Relaxed structures: Cmcm Nb2B3(010) on R-3c Ga2O3(01-12)

5 cells of Nb2B3(010) on 2 of Ga2O3(01-12), with [201] along [20-2-1]; the film is strained by +3.4% and −0.5% in the plane and −0.5% along its normal. The learned potential PET-MAD placed the film on the substrate, for up to three pairs of terminations. DFT then relaxed up to 6 Å on each side of the interface, with the rest of the substrate held and the rest of the film rigid, and the same atoms of each slab alone.

The interface (60 B, 40 Ga, 40 Nb and 60 O atoms), relaxed in r2SCAN+rVV10:
200
Lattice="4.9855 5.3197 0 -4.9855 5.3197 0 0 0 50.4" pbc="T T F"
O 0.734 3.525 7.185
O -3.223 6.185 7.185
O 1.763 6.185 7.185
O 0.734 8.844 7.185
Ga 2.32 2.64 7.61
Ga -4.808 5.299 7.61
Ga 0.178 5.299 7.61
Ga 2.32 7.96 7.61
O -0.957 1.434 8.174
O -1.532 4.095 8.174
O 3.454 4.095 8.174
O -0.957 6.754 8.174
Ga -0.043 2.933 8.985
Ga -2.447 5.594 8.986
Ga 2.539 5.594 8.986
Ga -0.043 8.253 8.985
O 1.713 2.186 9.417
O -4.201 4.846 9.416
O 0.785 4.846 9.416
O 1.713 7.506 9.417
O -0.766 3.087 10.77
O -1.725 5.749 10.771
O 3.261 5.749 10.771
O -0.766 8.406 10.77
Ga 0.003 4.985 11.14
Ga -2.495 7.646 11.142
Ga 2.491 7.646 11.142
Ga 0.003 10.305 11.14
O 0.98 1.133 11.899
O -3.473 3.793 11.899
O 1.513 3.793 11.899
O 0.98 6.453 11.899
Ga 0 2.605 12.663
Ga -2.493 5.265 12.663
Ga 2.493 5.265 12.663
Ga 0 7.925 12.663
O -0.756 4.502 13.001
O -1.736 7.162 13.001
O 3.249 7.162 13.001
O -0.756 9.822 13.001
O 0.756 2.76 14.428
O -3.249 5.42 14.428
O 1.736 5.42 14.428
O 0.756 8.08 14.428
Ga 0 4.657 14.765
Ga -2.493 7.317 14.765
Ga 2.493 7.317 14.765
Ga 0 9.977 14.765
O -1.513 3.469 15.53
O -0.98 6.129 15.53
O 4.005 6.129 15.53
O -1.513 8.789 15.53
Ga 0 2.281 16.294
Ga -2.493 4.941 16.294
Ga 2.493 4.941 16.294
Ga 0 7.601 16.294
O 0.756 4.178 16.631
O -3.249 6.838 16.631
O 1.736 6.838 16.631
O 0.756 9.498 16.631
O -0.756 2.437 18.059
O -1.736 5.097 18.059
O 3.249 5.097 18.059
O -0.756 7.757 18.059
Ga 0 4.333 18.396
Ga -2.493 6.993 18.396
Ga 2.493 6.993 18.396
Ga 0 9.653 18.396
O 0.978 5.802 19.15
O 1.514 3.138 19.175
O -4.01 5.804 19.186
O 1.524 8.477 19.16
Ga -0.015 1.961 19.935
Ga -2.474 4.612 19.939
Ga 2.5 4.614 19.918
Ga -0.016 7.254 19.901
O 3.234 6.512 20.242
O -0.754 9.161 20.212
O -0.732 3.856 20.262
O -1.754 6.499 20.253
O 0.751 7.455 21.644
O 0.749 2.108 21.745
O 1.741 4.781 21.691
O -3.25 4.799 21.758
Ga 0.048 9.257 21.939
Ga 0.05 4.019 22.048
Ga 2.386 6.638 21.984
Ga -2.497 6.67 22.029
O 3.986 5.386 22.628
O -1.565 2.82 22.657
O -0.95 5.481 22.725
O -1.448 8.097 22.67
Ga -0.268 1.591 23.416
Ga 2.717 4.177 23.584
Ga -2.413 4.389 23.592
Ga -0.1 6.947 23.781
O 0.874 3.678 23.994
O 1.767 6.399 24.033
O -3.056 6.305 24.081
O 0.736 8.822 24.068
Nb 0.566 1.726 25.744
Nb 1.376 4.92 25.697
Nb 2.339 8.032 25.663
Nb -1.691 5.999 25.806
Nb -0.526 9.115 25.794
B 3.441 5.978 26.545
B 2.453 2.845 26.616
B -0.607 3.837 26.566
B -3.581 4.861 26.62
B 0.398 6.975 26.593
B 1.93 6.5 27.448
B -0.086 0.111 27.451
B 0.908 3.315 27.463
B -2.07 4.359 27.462
B -1.064 7.571 27.475
Nb -1.074 2.248 28.38
Nb 2.904 4.419 28.376
Nb -0.059 5.415 28.383
Nb -3.057 6.507 28.369
Nb 0.924 8.597 28.375
B -0.077 0.108 29.266
B 0.92 3.306 29.269
B -2.067 4.359 29.266
B 1.92 6.502 29.266
B -1.071 7.564 29.275
B 2.419 2.779 30.167
B -0.575 3.834 30.175
B -3.567 4.898 30.166
B 3.418 5.972 30.173
B 0.421 7.024 30.173
Nb 0.421 1.707 31.052
Nb -2.57 2.771 31.052
Nb 1.419 4.899 31.052
Nb -1.573 5.963 31.052
Nb -0.576 9.154 31.052
B 2.415 2.771 31.958
B -0.576 3.834 31.958
B -3.567 4.899 31.958
B 3.412 5.962 31.958
B 0.421 7.026 31.958
B -0.078 0.11 32.922
B 0.919 3.302 32.922
B -2.072 4.366 32.922
B 1.916 6.494 32.922
B -1.075 7.558 32.922
Nb -1.075 2.239 33.639
Nb 2.914 4.366 33.639
Nb -0.078 5.43 33.639
Nb -3.069 6.494 33.639
Nb 0.919 8.622 33.639
Nb -0.078 0.11 35.481
Nb 0.919 3.302 35.481
Nb -2.072 4.366 35.481
Nb 1.916 6.494 35.481
Nb -1.075 7.558 35.481
B -1.074 2.237 36.198
B 2.914 4.365 36.198
B -0.077 5.429 36.198
B -3.068 6.493 36.198
B 0.92 8.621 36.198
B 0.422 1.707 37.163
B -2.57 2.771 37.163
B 1.419 4.899 37.163
B -1.572 5.962 37.163
B -0.575 9.154 37.163
Nb 2.416 2.771 38.068
Nb -0.575 3.835 38.068
Nb -3.567 4.899 38.068
Nb 3.413 5.963 38.068
Nb 0.422 7.027 38.068
B 0.421 1.705 38.939
B -2.57 2.769 38.939
B 1.418 4.897 38.939
B -1.573 5.961 38.939
B -0.576 9.153 38.939
B -1.075 2.237 39.828
B 2.913 4.365 39.828
B -0.078 5.429 39.828
B -3.07 6.493 39.828
B 0.919 8.621 39.828
Nb -0.077 0.109 40.71
Nb 0.92 3.301 40.71
Nb -2.071 4.365 40.71
Nb 1.917 6.493 40.71
Nb -1.074 7.557 40.71
B -1.074 2.236 41.617
B 2.914 4.364 41.617
B -0.077 5.428 41.617
B -3.068 6.492 41.617
B 0.92 8.619 41.617
B 0.422 1.701 42.554
B -2.569 2.765 42.554
B 1.42 4.893 42.554
B -1.572 5.957 42.554
B -0.575 9.149 42.554
Nb 2.417 2.767 43.239
Nb -0.574 3.831 43.239
Nb -3.565 4.895 43.239
Nb 3.414 5.959 43.239
Nb 0.423 7.023 43.239

The strained slab of Cmcm Nb2B3(010) alone (60 B and 40 Nb atoms), relaxed in r2SCAN+rVV10:
100
Lattice="4.9855 5.3197 0 -4.9855 5.3197 0 0 0 30.72" pbc="T T F"
Nb 0.418 1.72 6.654
Nb -2.573 2.784 6.654
Nb 1.415 4.912 6.654
Nb -1.576 5.976 6.654
Nb -0.579 9.168 6.654
B 2.412 2.784 7.341
B -0.579 3.848 7.341
B -3.571 4.912 7.341
B 3.409 5.976 7.341
B 0.418 7.04 7.341
B -0.081 0.124 8.239
B 0.916 3.316 8.239
B -2.075 4.38 8.239
B 1.913 6.508 8.239
B -1.078 7.572 8.239
Nb -1.078 2.252 9.176
Nb 2.91 4.38 9.176
Nb -0.081 5.444 9.176
Nb -3.072 6.508 9.176
Nb 0.916 8.636 9.176
B -0.081 0.125 10.072
B 0.916 3.316 10.072
B -2.075 4.38 10.072
B 1.913 6.508 10.072
B -1.078 7.572 10.072
B 2.412 2.784 10.965
B -0.579 3.848 10.965
B -3.571 4.912 10.965
B 3.409 5.976 10.965
B 0.418 7.04 10.965
Nb 0.418 1.721 11.852
Nb -2.574 2.785 11.852
Nb 1.415 4.912 11.852
Nb -1.576 5.976 11.852
Nb -0.579 9.168 11.852
B 2.412 2.784 12.758
B -0.58 3.848 12.758
B -3.571 4.912 12.758
B 3.409 5.976 12.758
B 0.417 7.04 12.758
B -0.081 0.124 13.722
B 0.916 3.316 13.722
B -2.076 4.38 13.722
B 1.913 6.508 13.722
B -1.079 7.572 13.722
Nb -1.078 2.252 14.439
Nb 2.91 4.38 14.439
Nb -0.081 5.444 14.439
Nb -3.072 6.508 14.439
Nb 0.916 8.636 14.439
Nb -0.082 0.124 16.282
Nb 0.916 3.316 16.282
Nb -2.076 4.38 16.282
Nb 1.913 6.508 16.282
Nb -1.079 7.572 16.282
B -1.078 2.251 16.998
B 2.911 4.379 16.998
B -0.081 5.443 16.998
B -3.072 6.507 16.998
B 0.916 8.635 16.998
B 0.418 1.721 17.963
B -2.573 2.784 17.963
B 1.415 4.912 17.963
B -1.576 5.976 17.963
B -0.579 9.168 17.963
Nb 2.412 2.785 18.868
Nb -0.579 3.849 18.868
Nb -3.57 4.913 18.868
Nb 3.409 5.977 18.868
Nb 0.418 7.04 18.868
B 0.417 1.719 19.74
B -2.574 2.783 19.74
B 1.415 4.911 19.74
B -1.577 5.975 19.74
B -0.58 9.167 19.74
B -1.079 2.251 20.629
B 2.909 4.379 20.629
B -0.082 5.442 20.629
B -3.073 6.506 20.629
B 0.915 8.634 20.629
Nb -0.081 0.123 21.51
Nb 0.916 3.315 21.51
Nb -2.075 4.379 21.51
Nb 1.913 6.507 21.51
Nb -1.078 7.571 21.51
B -1.078 2.249 22.417
B 2.911 4.377 22.417
B -0.08 5.441 22.417
B -3.072 6.505 22.417
B 0.917 8.633 22.417
B 0.419 1.715 23.354
B -2.572 2.779 23.354
B 1.416 4.907 23.354
B -1.575 5.971 23.354
B -0.578 9.163 23.354
Nb 2.414 2.781 24.039
Nb -0.577 3.845 24.039
Nb -3.569 4.909 24.039
Nb 3.411 5.973 24.039
Nb 0.42 7.037 24.039
